Relaxed point defects in Lu3Al5O12 (Ia-3d)

Each is one defect in a periodic cell, named by the atoms that it adds and removes. Nearby atoms may have rearranged, and its site needn't be the most stable one. Unless it was free, the lattice is the bulk crystal's, which may come from another functional.

One O vacancy (Al40Lu24O95, charge +2), relaxed in r2SCAN:
159
Lattice="0 0 -11.8976 0 11.8976 0 11.8976 0 0" pbc="T T T"
Al 5.965 0.002 -11.877
Al 11.856 0.021 -11.875
Al 8.914 1.493 -11.871
Al 2.971 4.445 -11.883
Lu 8.94 4.454 -11.886
Al 0.014 5.93 -11.895
Al 5.969 5.939 -11.886
Lu 3.02 7.385 -11.865
Al 8.928 7.423 -11.885
Lu 8.902 10.404 -11.866
Lu 3.026 1.505 -11.845
Al 3.044 10.444 -11.804
O 0.684 7.747 -11.575
O 5.346 1.782 -11.518
O 6.583 4.166 -11.528
O 11.291 10.122 -11.545
O 7.722 0.361 -11.256
O 4.172 5.585 -11.27
O 10.147 6.306 -11.279
O 1.78 11.555 -11.295
O 9.552 2.613 -10.675
O 2.358 3.33 -10.67
O 8.309 8.551 -10.685
O 3.595 9.23 -10.712
Lu 0.002 2.979 -10.395
Al 5.969 2.976 -10.384
Al 0.03 8.921 -10.42
Lu 5.984 8.91 -10.394
O 11.543 0.626 -10.131
O 0.363 5.325 -10.121
O 6.315 6.558 -10.111
O 5.601 11.262 -10.1
O 9.274 10.696 -9.56
O 3.351 1.191 -9.521
O 8.59 4.749 -9.524
O 2.63 7.131 -9.533
O 7.168 2.352 -9.255
O 4.759 3.584 -9.252
O 10.722 8.304 -9.288
O 1.227 9.54 -9.292
Al 10.395 0.004 -8.97
Lu 1.513 11.89 -8.968
Lu 7.445 0.003 -8.908
Al 2.981 2.968 -8.891
Al 8.94 2.974 -8.9
Al 1.499 5.93 -8.917
Lu 4.477 5.934 -8.898
Al 7.451 5.946 -8.909
Lu 10.42 5.944 -8.918
Al 2.984 8.905 -8.907
Al 8.939 8.921 -8.911
Al 4.484 11.893 -8.896
O 4.759 8.306 -8.557
O 1.207 2.317 -8.544
O 10.719 3.565 -8.517
O 7.17 9.544 -8.546
O 9.315 1.195 -8.265
O 2.621 4.737 -8.28
O 8.583 7.152 -8.29
O 3.338 10.694 -8.304
O 11.538 11.245 -7.811
O 5.619 0.619 -7.706
O 6.324 5.324 -7.706
O 0.37 6.577 -7.726
Lu 0.016 8.883 -7.453
Al 0.032 2.944 -7.397
Lu 5.962 2.978 -7.415
Al 5.964 8.922 -7.426
O 3.579 2.607 -7.105
O 8.314 3.326 -7.125
O 2.349 8.567 -7.138
O 9.581 9.299 -7.136
O 10.131 5.605 -6.553
O 4.18 6.29 -6.57
O 1.755 0.332 -6.522
O 7.777 11.553 -6.532
O 0.627 4.197 -6.311
O 6.578 7.721 -6.294
O 5.346 10.13 -6.302
O 11.403 1.738 -6.163
Al 11.873 11.822 -6.164
Al 0.014 5.98 -5.961
Al 2.983 7.423 -5.96
Lu 3.007 10.408 -5.952
Al 5.977 0.001 -5.946
Al 2.952 1.476 -5.911
Lu 8.917 1.509 -5.921
Lu 2.992 4.458 -5.924
Al 8.924 4.476 -5.944
Al 5.955 5.946 -5.933
Lu 8.92 7.443 -5.949
Al 8.979 10.422 -5.921
O 6.583 1.778 -5.567
O 5.321 4.172 -5.571
O 11.304 7.738 -5.585
O 0.595 10.169 -5.574
O 4.193 0.368 -5.334
O 7.726 5.593 -5.311
O 1.783 6.31 -5.316
O 10.223 11.569 -5.283
O 3.623 8.54 -4.767
O 2.279 2.56 -4.69
O 9.555 3.351 -4.739
O 8.326 9.294 -4.74
Al 0.007 8.942 -4.452
Lu 5.972 8.917 -4.461
Al 5.941 2.975 -4.445
Lu 11.871 3.18 -4.444
O 11.549 5.364 -4.167
O 5.584 6.567 -4.154
O 6.33 11.276 -4.176
O 2.671 10.683 -3.67
O 8.568 1.192 -3.595
O 3.316 4.754 -3.563
O 9.277 7.141 -3.587
O 4.716 2.349 -3.328
O 7.144 3.58 -3.312
O 1.209 8.334 -3.305
O 10.678 9.534 -3.333
Al 7.43 0.007 -2.963
Lu 4.517 0.055 -3.044
Al 8.926 2.959 -2.973
Lu 7.431 5.936 -2.972
Lu 1.493 5.971 -2.953
Al 10.402 5.952 -2.96
Al 3.029 8.911 -3.038
Al 8.91 8.903 -2.972
Al 2.941 2.944 -2.942
Al 4.455 5.959 -2.948
Lu 10.332 11.84 -2.92
O 10.78 2.242 -2.694
O 1.19 3.601 -2.595
O 7.155 8.302 -2.61
O 4.767 9.537 -2.617
O 9.306 4.72 -2.36
O 3.323 7.191 -2.308
O 8.558 10.701 -2.338
Al 1.873 11.351 -2.284
O 2.616 1.059 -2.237
O 6.307 0.634 -1.772
O 5.584 5.322 -1.758
O 11.538 6.569 -1.766
O 0.236 11.307 -1.823
Al 0.004 2.921 -1.484
Lu 5.947 2.978 -1.465
Al 5.959 8.922 -1.476
Lu 11.808 8.869 -1.48
O 2.307 9.686 -1.34
O 8.339 2.611 -1.2
O 3.577 3.308 -1.19
O 9.539 8.562 -1.191
O 10.097 0.354 -0.602
O 1.785 5.583 -0.615
O 7.739 6.293 -0.621
O 4.218 11.545 -0.569
O 11.281 4.149 -0.37
O 0.617 1.76 -0.331
O 5.341 7.716 -0.346
O 6.588 10.118 -0.345

One Lu vacancy (Al40Lu23O96, charge -3), relaxed in r2SCAN:
159
Lattice="0 0 -11.8976 0 11.8976 0 11.8976 0 0" pbc="T T T"
Al 0.018 0.006 -11.86
Al 5.95 0.001 -11.888
Al 8.936 1.483 -11.895
Lu 8.929 4.458 -11.886
Al 11.894 5.937 -11.892
Lu 2.965 7.434 -11.879
Al 8.915 7.439 -11.894
Lu 8.946 10.42 -11.875
Lu 2.948 1.444 -11.798
O 5.376 1.781 -11.567
O 0.604 7.714 -11.575
O 6.567 4.174 -11.541
O 11.258 10.108 -11.542
O 1.767 11.531 -11.479
O 7.734 0.352 -11.275
O 4.179 5.586 -11.308
O 10.11 6.307 -11.28
O 9.494 2.643 -10.703
O 2.341 3.36 -10.712
O 8.29 8.567 -10.7
O 3.612 9.279 -10.712
Lu 0.024 2.875 -10.367
Al 5.935 2.972 -10.406
Lu 5.924 8.946 -10.401
Al 11.892 8.902 -10.417
O 11.412 0.699 -10.222
O 0.354 5.365 -10.125
O 6.312 6.56 -10.133
O 5.579 11.286 -10.118
O 3.458 1.299 -9.621
O 2.652 7.115 -9.573
O 8.556 4.754 -9.543
O 9.291 10.703 -9.534
O 7.136 2.352 -9.275
O 4.763 3.642 -9.279
O 10.667 8.297 -9.294
O 1.206 9.341 -9.289
Al 4.362 0 -8.923
Lu 7.435 0 -8.923
Al 10.507 0.001 -8.923
Al 2.955 2.938 -8.929
Al 8.92 2.965 -8.923
Al 1.499 5.949 -8.923
Lu 4.46 5.949 -8.923
Al 7.432 5.949 -8.923
Lu 10.42 5.949 -8.923
Al 8.92 8.933 -8.923
Al 2.954 8.96 -8.917
O 1.206 2.556 -8.557
O 10.667 3.601 -8.552
O 4.763 8.256 -8.567
O 7.136 9.545 -8.571
O 9.291 1.196 -8.312
O 2.652 4.783 -8.273
O 8.556 7.144 -8.303
O 3.458 10.599 -8.225
O 5.579 0.611 -7.728
O 6.312 5.338 -7.713
O 0.354 6.533 -7.722
O 11.411 11.2 -7.625
Lu 0.023 9.023 -7.479
Lu 5.924 2.952 -7.446
Al 11.893 2.995 -7.429
Al 5.935 8.926 -7.44
O 3.612 2.619 -7.134
O 8.29 3.331 -7.146
O 2.341 8.538 -7.134
O 9.494 9.255 -7.143
O 10.11 5.591 -6.566
O 7.734 11.546 -6.571
O 4.179 6.312 -6.538
O 1.766 0.367 -6.367
O 11.258 1.79 -6.304
O 0.604 4.184 -6.271
O 6.566 7.724 -6.305
O 5.376 10.117 -6.28
Al 5.949 0 -5.958
Lu 8.946 1.478 -5.971
Lu 2.965 4.464 -5.968
Al 8.915 4.459 -5.952
Al 11.893 5.961 -5.954
Lu 8.929 7.44 -5.96
Al 8.936 10.415 -5.951
Lu 2.948 10.454 -6.048
Al 0.018 11.892 -5.986
Al 2.977 1.494 -5.928
Al 5.949 5.951 -5.949
Al 2.974 7.446 -5.932
O 6.58 1.777 -5.592
O 5.336 4.172 -5.59
O 11.266 7.723 -5.605
O 0.631 10.109 -5.563
O 4.203 0.371 -5.322
O 7.722 5.59 -5.323
O 1.775 6.31 -5.315
O 10.107 11.542 -5.282
O 9.534 3.334 -4.751
O 2.369 2.652 -4.74
O 3.604 8.579 -4.748
O 8.304 9.28 -4.749
Lu 0.008 2.956 -4.459
Al 5.955 2.971 -4.465
Lu 5.942 8.935 -4.466
Al 11.896 8.907 -4.471
O 11.534 5.34 -4.171
O 5.598 6.567 -4.169
O 6.314 11.278 -4.17
O 0.32 0.65 -4.141
O 8.559 1.21 -3.585
O 3.337 4.752 -3.583
O 9.272 7.143 -3.592
O 2.618 10.696 -3.558
O 4.76 2.358 -3.333
O 7.149 3.6 -3.334
O 1.198 8.29 -3.335
O 10.691 9.513 -3.337
Al 1.474 0 -2.974
Lu 4.451 0 -2.974
Al 7.439 0 -2.974
Lu 10.411 0 -2.974
Al 2.977 2.969 -2.963
Al 8.921 2.974 -2.973
Lu 1.486 5.949 -2.974
Al 4.464 5.949 -2.974
Lu 7.435 5.949 -2.974
Al 10.407 5.949 -2.974
Al 2.977 8.929 -2.986
Al 8.922 8.924 -2.976
O 10.692 2.385 -2.611
O 1.198 3.608 -2.614
O 7.149 8.297 -2.615
O 4.761 9.541 -2.616
O 2.618 1.202 -2.39
O 9.272 4.755 -2.356
O 3.337 7.146 -2.365
O 8.559 10.688 -2.363
O 6.314 0.62 -1.779
O 5.598 5.331 -1.78
O 11.534 6.558 -1.777
O 0.321 11.248 -1.808
Al -0.001 2.992 -1.478
Lu 5.942 2.963 -1.483
Lu 0.008 8.942 -1.489
Al 5.955 8.927 -1.484
O 8.304 2.618 -1.199
O 3.604 3.319 -1.201
O 9.535 8.564 -1.198
O 2.369 9.246 -1.209
O 10.108 0.356 -0.667
O 1.775 5.588 -0.634
O 7.722 6.308 -0.626
O 4.204 11.527 -0.626
O 0.631 1.789 -0.386
O 5.336 7.726 -0.359
O 6.58 10.121 -0.356
O 11.266 4.175 -0.344
Al 2.974 4.452 -0.017
Al 5.949 5.947 0
Al 2.978 10.404 -0.021
